Relaxed structures: Zr6B3N2

In Zr6B3N2, a fraction x of the Zr atoms was replaced by Hf. Every composition used one cell of 11 atoms with 6 of these sites, and the atoms and the lattice relaxed.

HfZr5B3N2 (Cm), relaxed in PBEsol (VASP):
{"group": "Cm", "cell": {"a": 5.813, "b": 10.003, "c": 5.754, "beta": 109.75}, "sites": [["B", "2a", 0.0004, 0, 0.9992], ["B", "4b", 0.4987, 0.1643, 0.9989], ["Hf", "2a", 0.231, 0, 0.7469], ["N", "4b", 0.0022, 0.1653, 0.502], ["Zr", "2a", 0.2675, 0.5, 0.2521], ["Zr", "4b", 0.2441, 0.1742, 0.2561], ["Zr", "4b", 0.2556, 0.3262, 0.744]]}

Hf3Zr3B3N2 (Cm), relaxed in PBEsol (VASP):
{"group": "Cm", "cell": {"a": 5.77, "b": 9.979, "c": 5.717, "beta": 109.57}, "sites": [["B", "2a", 0.0031, 0, 0.0016], ["B", "4b", 0.498, 0.1646, 0.0008], ["Hf", "2a", 0.2332, 0, 0.7464], ["Hf", "4b", 0.2428, 0.1746, 0.2559], ["N", "4b", 0.0023, 0.1675, 0.498], ["Zr", "2a", 0.2651, 0.5, 0.252], ["Zr", "4b", 0.2562, 0.3268, 0.7452]]}

Hf5ZrB3N2 (P1), relaxed in PBEsol (VASP):
11
Lattice="2.8873 -4.9646 0.0081 2.8646 4.9515 -0.0029 -1.9195 -0.0015 5.3552" pbc="T T T"
Zr 0.923 -1.714 1.367
Hf 3.925 -0.006 1.356
Hf 0.907 1.726 1.361
N 1.936 -3.321 2.693
N 1.887 3.292 2.687
Hf 2.927 -1.742 4
Hf -0.092 -0.007 4.007
Hf 2.914 1.708 3.988
B 0.967 -1.638 5.351
B 3.827 -0.007 5.354
B 0.954 1.619 5.354

Hf6B3N2 (C2/m), relaxed in PBEsol (VASP):
{"group": "C2/m", "cell": {"a": 5.731, "b": 9.904, "c": 5.67, "beta": 109.58}, "sites": [["B", "2a", 0, 0, 0], ["B", "4g", 0, 0.3356, 0], ["Hf", "4i", 0.2346, 0, 0.7477], ["Hf", "8j", 0.2434, 0.1737, 0.2543], ["N", "4h", 0, 0.1676, 0.5]]}
